Relaxed structures: Ag2ZnGeTe4

In Ag2ZnGeTe4, every Te atom was replaced by S or Se. Each began in the structure of Ag2ZnGeTe4, and the atoms and the lattice relaxed within its symmetry.

Ag2ZnGeTe4 (I-42m), relaxed in PBEsol (Quantum ESPRESSO):
{"group": "I-42m", "cell": {"a": 6.132, "c": 12.717}, "sites": [["Ag", "4d", 0, 0.5, 0.25], ["Ge", "2b", 0, 0, 0.5], ["Te", "8i", 0.2482, 0.2482, 0.6208], ["Zn", "2a", 0, 0, 0]]}

Ag2ZnGeTe4 (I-42m), relaxed in BEEF-vdW (VASP):
{"group": "I-42m", "cell": {"a": 6.278, "c": 13.2}, "sites": [["Ag", "4d", 0, 0.5, 0.25], ["Ge", "2b", 0, 0, 0.5], ["Te", "8i", 0.2459, 0.2459, 0.6189], ["Zn", "2a", 0, 0, 0]]}

Ag2ZnGeS4 (I-42m), relaxed in PBEsol (Quantum ESPRESSO):
{"group": "I-42m", "cell": {"a": 5.313, "c": 11.813}, "sites": [["Ag", "4d", 0, 0.5, 0.25], ["Ge", "2b", 0, 0, 0.5], ["S", "8i", 0.2421, 0.2421, 0.6118], ["Zn", "2a", 0, 0, 0]]}

Ag2ZnGeS4 (I-42m), relaxed in BEEF-vdW (VASP):
{"group": "I-42m", "cell": {"a": 5.411, "c": 12.344}, "sites": [["Ag", "4d", 0, 0.5, 0.25], ["Ge", "2b", 0, 0, 0.5], ["S", "8i", 0.2396, 0.2396, 0.6083], ["Zn", "2a", 0, 0, 0]]}

Ag2ZnGeSe4 (I-42m), relaxed in r2SCAN (VASP):
{"group": "I-42m", "cell": {"a": 5.629, "c": 12.536}, "sites": [["Ag", "4d", 0, 0.5, 0.25], ["Ge", "2b", 0, 0, 0.5], ["Se", "8i", 0.2428, 0.2428, 0.6126], ["Zn", "2a", 0, 0, 0]]}

Ag2ZnGeSe4 (I-42m), relaxed in PBEsol (Quantum ESPRESSO):
{"group": "I-42m", "cell": {"a": 5.627, "c": 12.237}, "sites": [["Ag", "4d", 0, 0.5, 0.25], ["Ge", "2b", 0, 0, 0.5], ["Se", "8i", 0.2445, 0.2445, 0.6153], ["Zn", "2a", 0, 0, 0]]}

Ag2ZnGeSe4 (I-42m), relaxed in BEEF-vdW (VASP):
{"group": "I-42m", "cell": {"a": 5.753, "c": 12.792}, "sites": [["Ag", "4d", 0, 0.5, 0.25], ["Ge", "2b", 0, 0, 0.5], ["Se", "8i", 0.2423, 0.2423, 0.6124], ["Zn", "2a", 0, 0, 0]]}
